Relaxed structures from a DFT study of the ligand transfer F* + Hacac → acac* + HF, which hands acac to a top Si atom (originally bonded to 3 O and 1 F) on α-cristobalite SiO2(101) with 4.9 F per nm²

They can include metastable forms and reference structures, such as a clean host or a free molecule. Learned potentials proposed many of the starting structures, and made any amorphous part.

A slab (C5F8H16O58Si32), relaxed in r2SCAN+rVV10 with the first 40 atoms held:
119
Lattice="12.8567 0 0 -2.0524 12.6918 0 0 0 25" pbc="T T F"
H 7.08 2.814 6
H 3.353 5.987 6
H -0.375 9.16 6
H 8.755 12.333 6
H 1.73 0.184 6.474
H 10.859 3.357 6.474
H 7.132 6.53 6.474
H 3.405 9.703 6.474
O 5.86 1.102 7.332
O 2.133 4.275 7.332
O 11.262 7.448 7.332
O 7.535 10.621 7.332
Si 6.589 2.542 7.355
Si 2.862 5.715 7.355
Si -0.866 8.888 7.355
Si 8.264 12.061 7.355
Si 2.254 0.295 7.843
O 9.267 0.518 7.774
Si 11.383 3.467 7.843
O 5.539 3.691 7.774
Si 7.656 6.64 7.843
O 1.812 6.864 7.774
Si 3.929 9.813 7.843
O 10.941 10.037 7.774
O 0 2.816 7.898
O 9.129 5.989 7.898
O 5.402 9.162 7.898
O 1.675 12.335 7.898
Si 5.232 0.017 8.345
O 2.383 1.84 8.29
Si 1.505 3.19 8.345
O 11.512 5.013 8.29
Si 10.634 6.363 8.345
O 7.785 8.186 8.29
Si 6.907 9.536 8.345
O 4.058 11.358 8.29
O 7.806 2.577 8.414
O 4.078 5.75 8.414
O 0.351 8.923 8.414
O 9.481 12.096 8.414
Si 9.104 1.719 8.845
Si 5.378 4.892 8.845
Si 1.648 8.065 8.845
Si 10.778 11.237 8.845
O 10.408 2.673 8.866
O 6.68 5.848 8.864
O 2.953 9.019 8.866
O -0.774 12.192 8.866
O 5.253 0.642 9.836
O 1.528 3.815 9.835
O 10.672 6.994 9.833
O 6.944 10.169 9.832
O 8.9 1.124 10.33
O 5.19 4.291 10.327
O 1.434 7.476 10.33
O 10.576 10.639 10.33
Si 4.701 0.35 11.325
O 0.246 2.088 11.317
Si 0.989 3.524 11.328
O 9.405 5.248 11.296
Si 10.126 6.693 11.32
O 5.659 8.419 11.27
Si 6.384 9.861 11.313
O 1.918 11.599 11.306
O 9.066 7.833 11.746
O 5.333 11.006 11.741
Si 9.513 1.259 11.82
O 3.643 1.483 11.76
Si 5.8 4.431 11.82
O -0.061 4.672 11.758
O 3.53 6.962 11.847
Si 2.058 7.612 11.816
Si -1.673 10.779 11.821
O 10.984 0.597 11.879
O 7.281 3.794 11.888
O -0.202 10.119 11.889
O 5.92 5.986 12.241
Si 12.489 0.975 12.305
O 9.663 2.806 12.257
Si 8.789 4.154 12.307
Si 5.035 7.323 12.278
O 2.2 9.161 12.257
Si 1.307 10.495 12.304
O -1.53 12.329 12.251
O 5.922 0.378 12.38
O 2.207 3.56 12.378
O 11.335 6.736 12.387
O 7.593 9.89 12.384
O 8.532 0.47 12.823
Si 3.505 2.712 12.807
O 4.836 3.606 12.801
Si -0.215 5.89 12.804
O 1.079 6.84 12.83
Si 8.901 9.049 12.794
O 10.2 9.995 12.828
Si 5.174 12.223 12.791
F 5.081 7.957 13.719
F 12.514 1.545 13.771
F 8.863 4.75 13.76
F 1.34 11.072 13.768
F 8.697 8.47 14.239
F 4.971 11.645 14.235
F 3.302 2.142 14.251
F -0.425 5.332 14.255
H 5.06 4.862 14.794
O 3.659 5.439 14.753
O 6.027 4.83 15.138
H 2.536 7.96 15.387
C 3.723 6.241 15.722
H 1.614 6.524 15.831
H 8.087 6.26 16.027
C 2.525 7.082 16.041
C 6.054 5.705 16.12
C 4.922 6.402 16.474
C 7.38 5.873 16.764
H 7.759 4.903 17.089
H 2.531 7.435 17.071
H 4.964 7.114 17.285
H 7.331 6.554 17.61

A slab (C5F8H16O58Si32), relaxed in r2SCAN+rVV10 with the first 40 atoms held:
119
Lattice="12.8567 0 0 -2.0524 12.6918 0 0 0 25" pbc="T T F"
H 7.08 2.814 6
H 3.353 5.987 6
H -0.375 9.16 6
H 8.755 12.333 6
H 1.73 0.184 6.474
H 10.859 3.357 6.474
H 7.132 6.53 6.474
H 3.405 9.703 6.474
O 5.86 1.102 7.332
O 2.133 4.275 7.332
O 11.262 7.448 7.332
O 7.535 10.621 7.332
Si 6.589 2.542 7.355
Si 2.862 5.715 7.355
Si -0.866 8.888 7.355
Si 8.264 12.061 7.355
Si 2.254 0.295 7.843
O 9.267 0.518 7.774
Si 11.383 3.467 7.843
O 5.539 3.691 7.774
Si 7.656 6.64 7.843
O 1.812 6.864 7.774
Si 3.929 9.813 7.843
O 10.941 10.037 7.774
O 0 2.816 7.898
O 9.129 5.989 7.898
O 5.402 9.162 7.898
O 1.675 12.335 7.898
Si 5.232 0.017 8.345
O 2.383 1.84 8.29
Si 1.505 3.19 8.345
O 11.512 5.013 8.29
Si 10.634 6.363 8.345
O 7.785 8.186 8.29
Si 6.907 9.536 8.345
O 4.058 11.358 8.29
O 7.806 2.577 8.414
O 4.078 5.75 8.414
O 0.351 8.923 8.414
O 9.481 12.096 8.414
Si 9.103 1.719 8.845
Si 5.379 4.89 8.847
Si 1.648 8.065 8.844
Si 10.778 11.238 8.844
O 10.408 2.673 8.866
O 6.679 5.849 8.863
O 2.953 9.019 8.866
O -0.774 12.192 8.866
O 5.255 0.643 9.836
O 1.527 3.817 9.835
O 10.668 6.994 9.833
O 6.942 10.172 9.831
O 8.899 1.124 10.329
O 5.201 4.281 10.327
O 1.434 7.476 10.33
O 10.575 10.642 10.33
Si 4.694 0.37 11.323
O 0.215 2.106 11.309
Si 0.969 3.537 11.322
O 9.366 5.276 11.301
Si 10.107 6.711 11.318
O 5.622 8.462 11.286
Si 6.373 9.891 11.313
O 1.902 11.623 11.316
O 3.643 1.517 11.738
O -0.072 4.698 11.738
O 9.06 7.867 11.731
O 5.335 11.053 11.727
Si 9.505 1.278 11.821
Si 5.793 4.45 11.827
Si 2.049 7.625 11.817
Si -1.68 10.795 11.822
O 10.97 0.604 11.895
O 7.265 3.8 11.933
O 3.518 6.969 11.87
O -0.211 10.132 11.901
O 9.664 2.829 12.234
O 5.923 6.016 12.194
O 2.193 9.176 12.246
O -1.535 12.349 12.239
Si 12.478 0.99 12.304
Si 8.78 4.171 12.319
Si 5.027 7.342 12.281
Si 1.299 10.51 12.31
O 5.906 0.403 12.388
O 2.173 3.564 12.389
O 11.314 6.748 12.39
O 7.579 9.914 12.387
O 8.515 0.512 12.833
Si 3.487 2.731 12.797
O 4.792 3.663 12.805
Si -0.232 5.905 12.796
O 1.061 6.859 12.832
Si 8.89 9.072 12.79
O 10.187 10.023 12.831
Si 5.165 12.255 12.792
F 5.08 7.934 13.739
F 12.518 1.56 13.77
F 8.897 4.753 13.774
F 1.338 11.075 13.778
F 3.297 2.142 14.236
F -0.43 5.331 14.242
F 8.688 8.485 14.232
F 4.966 11.66 14.229
H 4.58 5.093 14.704
O 3.594 5.402 14.804
O 6.015 5.091 15.05
H 1.945 7.383 15.452
C 3.613 6.158 15.884
C 6.006 5.831 16.065
H 8.135 5.821 16.143
C 2.299 6.736 16.259
H 1.561 5.939 16.367
C 4.786 6.385 16.559
C 7.297 6.129 16.764
H 7.376 7.19 17.004
H 2.361 7.312 17.179
H 4.792 7.024 17.43
H 7.33 5.579 17.708

A slab (C5F8H16O58Si32), relaxed in r2SCAN+rVV10 with the first 40 atoms held:
119
Lattice="12.8567 0 0 -2.0524 12.6918 0 0 0 25" pbc="T T F"
H 7.08 2.814 6
H 3.353 5.987 6
H -0.375 9.16 6
H 8.755 12.333 6
H 1.73 0.184 6.474
H 10.859 3.357 6.474
H 7.132 6.53 6.474
H 3.405 9.703 6.474
O 5.86 1.102 7.332
O 2.133 4.275 7.332
O 11.262 7.448 7.332
O 7.535 10.621 7.332
Si 6.589 2.542 7.355
Si 2.862 5.715 7.355
Si -0.866 8.888 7.355
Si 8.264 12.061 7.355
Si 2.254 0.295 7.843
O 9.267 0.518 7.774
Si 11.383 3.467 7.843
O 5.539 3.691 7.774
Si 7.656 6.64 7.843
O 1.812 6.864 7.774
Si 3.929 9.813 7.843
O 10.941 10.037 7.774
O 0 2.816 7.898
O 9.129 5.989 7.898
O 5.402 9.162 7.898
O 1.675 12.335 7.898
Si 5.232 0.017 8.345
O 2.383 1.84 8.29
Si 1.505 3.19 8.345
O 11.512 5.013 8.29
Si 10.634 6.363 8.345
O 7.785 8.186 8.29
Si 6.907 9.536 8.345
O 4.058 11.358 8.29
O 7.806 2.577 8.414
O 4.078 5.75 8.414
O 0.351 8.923 8.414
O 9.481 12.096 8.414
Si 9.104 1.721 8.846
Si 1.648 8.064 8.845
Si 10.779 11.238 8.844
O 10.411 2.67 8.865
Si 5.377 4.89 8.851
O 6.679 5.847 8.865
O 2.953 9.019 8.866
O -0.774 12.193 8.867
O 5.244 0.645 9.835
O 1.525 3.825 9.828
O 10.678 7.01 9.825
O 6.955 10.155 9.835
O 8.894 1.145 10.339
O 5.183 4.303 10.344
O 1.442 7.47 10.33
O 10.576 10.646 10.33
O 9.414 5.219 11.217
Si 4.724 0.361 11.337
O 0.314 2.079 11.349
Si 1.012 3.537 11.327
Si 10.113 6.674 11.298
O 5.636 8.426 11.289
Si 6.389 9.857 11.314
O 1.93 11.616 11.343
O 9.044 7.802 11.737
O 5.346 11.015 11.714
Si 9.52 1.276 11.825
O 3.681 1.504 11.787
Si 5.799 4.447 11.836
O -0.063 4.66 11.758
Si 2.048 7.611 11.822
Si -1.674 10.77 11.823
O 11.002 0.636 11.852
O 7.282 3.823 11.89
O 3.517 6.949 11.889
O -0.196 10.126 11.885
Si 12.504 0.978 12.314
O 9.659 2.819 12.284
O 2.255 3.624 12.345
Si 8.795 4.178 12.294
O 5.915 5.999 12.269
Si 5.024 7.333 12.301
O 2.197 9.16 12.253
Si 1.309 10.499 12.319
O -1.543 12.314 12.28
O 5.97 0.394 12.358
O 11.314 6.716 12.376
O 7.594 9.872 12.387
O 8.577 0.442 12.828
Si 3.516 2.737 12.818
Si -0.234 5.882 12.798
O 1.062 6.833 12.83
Si 8.901 9.02 12.788
O 10.205 9.96 12.813
Si 5.202 12.219 12.779
O 4.844 3.644 12.856
F 8.935 4.918 13.677
F 12.495 1.546 13.783
F 5.056 7.936 13.754
F 1.33 11.051 13.792
F -0.443 5.313 14.245
F 8.707 8.449 14.235
F 5.002 11.585 14.201
F 3.193 2.21 14.254
H 6.691 2.259 14.696
O 7.622 2.73 14.662
H 10.248 2.573 14.991
O 5.718 1.317 15.225
C 8.274 2.223 15.692
C 9.65 2.741 15.889
H 9.618 3.821 16.044
C 6.354 0.838 16.196
C 7.678 1.282 16.495
H 10.136 2.264 16.736
H 2.637 12.315 16.726
H 4.22 11.526 16.892
C 3.67 12.46 17.03
H 8.22 0.865 17.33
H 5.774 0.022 18.09

A slab (C5F7H15O58Si32), relaxed in r2SCAN+rVV10 with the first 40 atoms held:
117
Lattice="12.8567 0 0 -2.0524 12.6918 0 0 0 25" pbc="T T F"
H 7.08 2.814 6
H 3.353 5.987 6
H -0.375 9.16 6
H 8.755 12.333 6
H 1.73 0.184 6.474
H 10.859 3.357 6.474
H 7.132 6.53 6.474
H 3.405 9.703 6.474
O 5.86 1.102 7.332
O 2.133 4.275 7.332
O 11.262 7.448 7.332
O 7.535 10.621 7.332
Si 6.589 2.542 7.355
Si 2.862 5.715 7.355
Si -0.866 8.888 7.355
Si 8.264 12.061 7.355
Si 2.254 0.295 7.843
O 9.267 0.518 7.774
Si 11.383 3.467 7.843
O 5.539 3.691 7.774
Si 7.656 6.64 7.843
O 1.812 6.864 7.774
Si 3.929 9.813 7.843
O 10.941 10.037 7.774
O 0 2.816 7.898
O 9.129 5.989 7.898
O 5.402 9.162 7.898
O 1.675 12.335 7.898
Si 5.232 0.017 8.345
O 2.383 1.84 8.29
Si 1.505 3.19 8.345
O 11.512 5.013 8.29
Si 10.634 6.363 8.345
O 7.785 8.186 8.29
Si 6.907 9.536 8.345
O 4.058 11.358 8.29
O 7.806 2.577 8.414
O 4.078 5.75 8.414
O 0.351 8.923 8.414
O 9.481 12.096 8.414
Si 9.103 1.718 8.848
Si 5.377 4.892 8.842
Si 1.65 8.065 8.843
Si 10.778 11.238 8.844
O 10.407 2.674 8.865
O 6.68 5.848 8.864
O 2.953 9.02 8.866
O -0.775 12.192 8.866
O 5.244 0.655 9.826
O 1.546 3.813 9.837
O 10.662 6.973 9.843
O 6.943 10.173 9.831
O 8.906 1.128 10.336
O 5.176 4.3 10.324
O 1.451 7.47 10.329
O 10.573 10.644 10.331
Si 4.702 0.379 11.32
O 0.229 2.108 11.307
Si 0.989 3.535 11.324
O 9.351 5.275 11.349
Si 10.107 6.701 11.332
O 5.63 8.474 11.301
Si 6.385 9.903 11.321
O 1.875 11.649 11.312
O -0.054 4.703 11.723
O 9.073 7.87 11.738
O 5.351 11.054 11.75
Si 9.505 1.275 11.832
O 3.684 1.553 11.75
Si 5.774 4.475 11.816
Si 2.063 7.634 11.816
Si -1.673 10.795 11.82
O 10.981 0.623 11.904
O 7.23 3.788 11.9
O 3.532 6.973 11.897
O -0.207 10.127 11.891
O 5.957 6.035 12.202
O 2.203 9.191 12.224
O -1.526 12.348 12.238
Si 12.492 0.993 12.303
O 9.642 2.829 12.255
Si 8.735 4.153 12.33
Si 5.045 7.353 12.292
Si 1.3 10.52 12.3
O 5.925 0.381 12.351
O 2.175 3.559 12.411
O 11.321 6.738 12.398
O 7.599 9.919 12.384
O 8.538 0.492 12.847
Si 3.516 2.744 12.825
O 4.733 3.794 12.826
Si -0.215 5.904 12.785
O 1.075 6.863 12.83
Si 8.904 9.076 12.795
O 10.202 10.024 12.838
Si 5.17 12.262 12.815
F 12.55 1.563 13.772
F 8.768 4.714 13.801
F 5.095 7.909 13.765
F 1.334 11.071 13.773
F -0.392 5.306 14.228
F 8.698 8.489 14.235
F 4.958 11.654 14.244
O 3.315 2.091 14.292
O 6.133 2.05 14.59
H 1.484 3.638 15.429
C 3.388 2.691 15.509
C 5.907 2.644 15.634
H 7.987 2.781 16.117
C 2.049 2.974 16.09
C 4.559 2.955 16.122
H 1.478 2.045 16.155
C 7.034 3.111 16.522
H 7.025 4.203 16.587
H 2.125 3.426 17.076
H 4.49 3.429 17.093
H 6.906 2.732 17.539
